Relaxed structures from a DFT study of the reaction Si-Si + H2 → Si-H + H-Si of one molecule with one Si-Si bond in hydrogenated amorphous silicon, with 10% H (modelled as H12Si108)

They can include metastable forms, forms that only their symmetry keeps from distorting, and reference structures, such as a clean host or a free molecule. Many lattices were held, and may come from another functional. Learned potentials proposed many of the starting structures, and made any amorphous part.

A cell of the film after the reaction (14 H and 108 Si atoms), relaxed in r2SCAN+rVV10:
122
Lattice="13.0923 -0.1068 0.4186 -0.1023 13.1515 -0.1951 0.4196 -0.1973 13.6696" pbc="T T T"
H 3.499 3.279 0.289
Si 2.072 5.97 0.332
H 6.945 0.392 0.412
Si 9.221 2.565 0.491
Si 8.844 10.112 0.546
Si 12.28 4.665 0.583
Si 4.524 8.486 0.615
Si 4.958 10.789 0.625
Si 9.537 12.257 1.11
Si 3.584 4.343 1.334
Si 5.887 5.032 1.313
Si 11.4 2.65 1.409
Si 0.157 6.305 1.68
Si 3.113 11.748 1.698
Si 11.789 12.318 1.741
Si 6.851 10.573 1.811
Si 7.857 3.834 1.9
Si 12.928 10.18 1.95
Si 9.297 5.742 2.02
Si 7.817 7.501 1.954
Si 9.672 8.904 2.333
Si 11.892 8.171 2.593
Si 4.318 7.922 2.888
Si 8.082 12.151 2.889
Si 3.316 0.639 3.13
Si 6.106 6.482 3.144
Si 1.473 10.779 3.117
Si 2.838 3.031 3.289
Si 11.708 2.543 3.736
Si 5.848 9.495 3.688
Si 0.77 5.984 3.951
Si 1.227 12.962 3.963
Si 12.145 0.217 4.058
Si 7.797 2.935 4.098
Si 9.272 10.516 4.056
Si 0.617 3.621 4.227
Si 10.023 5.976 4.335
Si 7.361 0.656 4.471
Si 2.738 7.339 4.518
Si 5.042 0.152 4.787
Si 11.975 7.272 4.778
Si 9.927 3.697 4.882
Si 1.592 9.328 4.98
Si 7.709 9.174 5.152
Si 4.911 11.036 5.217
Si 10.636 12.036 5.238
Si 3.849 3.322 5.403
Si 6.364 6.107 5.438
Si 6.219 3.816 5.591
Si 8.505 7.098 5.851
Si 2.012 12.793 6.139
Si 8.781 0.043 6.258
Si 4.302 6.865 6.359
Si 2.886 10.656 6.351
Si 3.912 1.219 6.525
Si 12.652 8.737 6.513
Si 6.413 10.217 6.787
Si 12.915 3.367 6.942
Si 3.145 4.892 7.026
Si 11.64 10.873 7.019
Si 10.551 3.537 7.122
Si 0.142 12.554 7.437
Si 9.006 1.876 7.691
Si 7.924 11.683 7.683
Si 6.992 3.243 7.753
Si 0.892 5.23 7.759
Si 5.38 8.429 7.916
Si 9.232 7.918 8.075
Si 9.69 10.264 8.248
Si 13.16 1.569 8.403
Si 5.182 1.927 8.399
Si 12.967 7.231 8.394
H 4.215 6.362 8.745
Si 2.429 10.179 8.658
H 7.493 12.524 8.83
Si 3.643 3.574 8.921
Si 7.195 7.436 9.141
Si 10.132 4.611 9.21
Si 6.673 5.182 9.333
H 5.308 12.076 9.327
H 5.469 0.957 9.484
Si 1.696 2.452 9.458
Si 10.848 6.832 9.468
Si 1.038 11.87 9.457
Si 1.312 8.271 9.588
Si 4.271 9.318 9.73
Si 9.437 1.342 9.904
Si 4.396 5.527 9.991
Si 0.725 4.491 10.108
Si 11.712 1.48 10.206
H 7.083 10.804 10.402
Si 5.614 11.064 10.374
H 3.674 0.286 10.463
Si 10.038 10.678 10.518
Si 2.22 0.555 10.675
Si 8.582 3.39 10.686
H 7.364 5.012 10.658
Si 11.621 3.683 10.789
Si 3.278 7.48 10.812
H 7.175 2.952 11.001
Si 12.306 10.998 11.108
Si 9.355 12.814 11.307
Si 7.302 7.913 11.559
Si 13.05 8.91 11.845
H 6.287 8.992 11.787
Si 11.111 7.476 11.883
Si 9.346 9 12.043
Si 11.771 -0.014 12.056
H 2.101 3.112 12.434
Si 1.452 4.456 12.368
Si 4.834 11.798 12.412
Si 9.963 3.908 12.456
H 5.237 0.088 12.866
Si 1.941 0.532 12.967
Si 3.033 7.827 13.105
Si 1.4 9.521 13.226
Si 2.615 11.543 13.17
Si 8.784 0.283 13.612
Si 10.849 5.733 13.567
H 2.943 1.36 13.697
Si 6.804 6.889 13.729
Si 12.835 0.618 14.036

A cell of the film after the reaction (14 H and 108 Si atoms), relaxed in r2SCAN+rVV10:
122
Lattice="12.8895 0.1706 -0.2173 0.1676 13.565 -0.2378 -0.2162 -0.2357 13.3633" pbc="T T T"
H 11.916 3.526 -0.175
Si 12.336 2.097 -0.119
Si 3.936 8.888 0.055
Si 11.438 10.707 0.172
Si 4.795 13.258 0.207
Si 6.19 6.169 0.354
Si 8.482 5.344 0.526
H 11.05 7.187 0.618
Si 9.568 7.401 0.646
Si 0.802 11.112 0.65
H 11.31 13.414 1.056
Si 3.148 3.328 1.202
H 1.866 4.098 1.209
Si 7.17 9.956 1.196
Si 8.498 13.375 1.288
Si 6.506 12.185 1.441
Si 5.642 8.193 1.478
Si 7.107 1.925 1.7
Si 2.522 9.819 1.696
Si 4.805 4.922 1.78
Si 12.001 0.956 1.861
Si 3.258 13.284 1.976
Si 0.992 12.861 2.162
Si 8.227 3.86 2.313
Si 9.047 9.076 2.273
Si 10.856 10.554 2.495
H 10.947 6.602 2.929
Si 3.31 1.829 3.032
Si 3.72 11.3 3.161
Si 9.655 12.572 3.178
H 12.774 4.692 3.259
Si 3.534 6.09 3.299
Si 2.418 8.109 3.338
Si 6.505 4.917 3.487
Si 5.565 1.845 3.556
Si 4.816 8.067 3.706
Si 5.932 11.794 3.67
Si 10.694 1.033 3.767
Si 9.362 2.89 4.108
H 5.872 0.59 4.272
Si 10.504 6.749 4.349
Si 8.671 8.213 4.412
Si 12.395 10.37 4.365
Si 0.66 12.267 4.453
Si 6.679 7.014 4.626
Si 8.033 11.86 4.748
H 5.272 12.688 4.692
Si 0.404 4.618 4.879
Si 2.718 4.69 5.051
Si 2.688 2.305 5.244
Si 5.969 3.451 5.198
Si 1.053 8.395 5.222
Si 2.833 11.952 5.239
Si 10.076 4.705 5.354
Si 12.158 0.683 5.47
Si 12.482 6.825 5.562
Si 7.862 2.216 5.78
Si 0.47 2.545 5.998
Si 8.743 10.002 5.957
H 11.217 4.231 6.199
Si 11.008 10.696 6.234
Si 7.517 0.041 6.553
Si 3.343 0.447 6.644
Si 6.769 6.398 6.873
Si 3.321 10.413 6.924
Si 11.367 12.951 6.898
Si 2.723 8.121 7.02
Si 3.213 5.681 7.113
Si 5.298 4.618 7.166
Si 8.806 5.297 7.164
Si 5.428 -0.037 7.652
Si 8.333 3.15 7.831
Si 12.085 7.315 7.859
Si 12.164 9.658 7.946
Si 7.391 10.104 7.941
Si 5.273 11.266 8.043
Si 9.377 13.372 7.992
Si 1.305 10.728 8.22
Si 0.801 2.896 8.309
Si 1.913 0.842 8.63
Si 6.666 7.971 8.615
Si 0.334 12.803 8.574
Si 10.144 6.282 8.764
Si 6.285 3.375 8.92
Si 2.111 4.727 9.054
Si 9.737 1.913 9.164
Si 8.949 11.378 9.279
Si 2.558 8.007 9.429
Si 5.489 1.233 9.638
Si 11.842 2.982 9.588
Si 0.781 6.535 9.704
Si 11.108 10.498 9.886
Si 8.259 6.955 9.956
Si 4.842 7.63 10.077
Si 2.214 10.132 10.243
Si 4.353 11.029 10.221
Si 7.192 4.881 10.479
Si 12.31 12.513 10.461
Si 3.282 0.995 10.589
Si 10.883 4.959 10.584
H 12.485 2.183 10.684
Si 3.325 4.573 11.2
Si 8.961 1.795 11.335
Si 6.937 0.556 11.401
Si 5.304 5.782 11.441
Si 12.27 6.775 11.396
Si 8.047 11.905 11.368
Si 5.079 9.369 11.6
Si 3.425 12.605 11.591
Si 11.021 8.913 11.674
Si 8.952 4.111 11.827
Si 8.827 8.143 11.907
Si 1.31 11.562 11.893
Si 10.772 0.427 11.979
H 2.356 5.333 12.057
Si 3.604 2.542 12.349
Si 7.254 9.846 12.256
H 0.11 6.3 12.88
H 2.929 7.49 12.9
Si 9.774 12.375 12.92
Si 5.579 1.419 13.136
H 0.681 1.598 13.113
